Relaxed surfaces of IrNi2 (Cmcm)

Miller indices refer to the conventional cell with roughly a = 7.7 Å, b = 4.5 Å, c = 4.2 Å. A slab's termination, or an adsorbate's site, needn't be the most stable one. Unless it was free, the lattice is the bulk crystal's, which may come from another functional.

A (100) slab (6 Ir and 12 Ni atoms, net moment 13.6 μB), relaxed in r2SCAN:
18
Lattice="4.2207 0 0 0 4.4359 0 0 0 24.5758" pbc="T T F"
Ni 1.055 1.528 7.327
Ni 3.165 2.908 7.327
Ir 3.165 0.725 8.431
Ir 1.055 3.711 8.431
Ni 1.055 1.503 9.745
Ni 3.165 2.933 9.745
Ni 3.165 0.733 11.007
Ni 1.055 3.703 11.007
Ir 1.055 1.452 12.288
Ir 3.165 2.984 12.288
Ni 3.165 0.733 13.569
Ni 1.055 3.703 13.569
Ni 1.055 1.503 14.831
Ni 3.165 2.933 14.831
Ir 3.165 0.725 16.145
Ir 1.055 3.711 16.145
Ni 1.055 1.528 17.249
Ni 3.165 2.908 17.249

A (100) slab with H2O added as an adsorbate (2 H, 12 Ir, 24 Ni and 1 O atoms, net moment 27.3 μB), relaxed in r2SCAN with the first 20 atoms held:
39
Lattice="4.2207 4.4359 0 -4.2207 4.4359 0 0 0 24.5758" pbc="T T F"
Ni 1.055 1.528 6.077
Ni -1.055 2.908 6.077
Ni 1.055 5.964 6.077
Ni -1.055 7.344 6.077
Ir -3.165 3.711 7.181
Ir 1.055 3.711 7.181
Ir -1.055 5.161 7.181
Ir 3.165 5.161 7.181
Ni 1.055 1.503 8.495
Ni -1.055 2.933 8.495
Ni 1.055 5.939 8.495
Ni -1.055 7.369 8.495
Ni -3.165 3.703 9.757
Ni 1.055 3.703 9.757
Ni -1.055 5.168 9.757
Ni 3.165 5.168 9.757
Ir 1.055 1.452 11.038
Ir -1.055 2.984 11.038
Ir 1.055 5.888 11.038
Ir -1.055 7.419 11.038
Ni -3.165 3.708 12.323
Ni 1.056 3.7 12.321
Ni -1.058 5.17 12.32
Ni 3.168 5.168 12.321
Ni 1.054 1.5 13.602
Ni -1.054 2.932 13.567
Ni 1.056 5.938 13.581
Ni -1.055 7.371 13.572
Ir -3.165 3.707 14.89
Ir 1.055 3.706 14.889
Ir -1.055 5.158 14.897
Ir 3.165 5.16 14.902
Ni -1.057 2.91 15.981
Ni 1.054 5.961 16.008
Ni -1.053 7.34 15.98
Ni 1.054 1.532 16.09
H -3.019 4.31 17.794
O -3.298 5.215 18.022
H -0.037 0.707 18.127

A (100) slab with NH3 added as an adsorbate (3 H, 12 Ir, 1 N and 24 Ni atoms, net moment 27.1 μB), relaxed in r2SCAN with the first 20 atoms held:
40
Lattice="4.2207 4.4359 0 -4.2207 4.4359 0 0 0 24.5758" pbc="T T F"
Ni 1.055 1.528 6.077
Ni -1.055 2.908 6.077
Ni 1.055 5.964 6.077
Ni -1.055 7.344 6.077
Ir -3.165 3.711 7.181
Ir 1.055 3.711 7.181
Ir -1.055 5.161 7.181
Ir 3.165 5.161 7.181
Ni 1.055 1.503 8.495
Ni -1.055 2.933 8.495
Ni 1.055 5.939 8.495
Ni -1.055 7.369 8.495
Ni -3.165 3.703 9.757
Ni 1.055 3.703 9.757
Ni -1.055 5.168 9.757
Ni 3.165 5.168 9.757
Ir 1.055 1.452 11.038
Ir -1.055 2.984 11.038
Ir 1.055 5.888 11.038
Ir -1.055 7.419 11.038
Ni -3.165 3.71 12.326
Ni 1.055 3.7 12.322
Ni -1.058 5.169 12.322
Ni 3.169 5.169 12.322
Ni 1.055 1.501 13.607
Ni -1.056 2.933 13.564
Ni 1.055 5.941 13.577
Ni -1.054 7.368 13.564
Ir -3.166 3.707 14.894
Ir 1.055 3.705 14.888
Ir -1.056 5.157 14.9
Ir 3.167 5.157 14.899
Ni -1.056 2.905 15.973
Ni 1.055 5.96 16.003
Ni -1.054 7.342 15.972
Ni 1.055 1.529 16.106
N -3.159 5.43 18.048
H 0.258 0.389 18.187
H -2.319 4.883 18.207
H 1.027 1.754 18.716
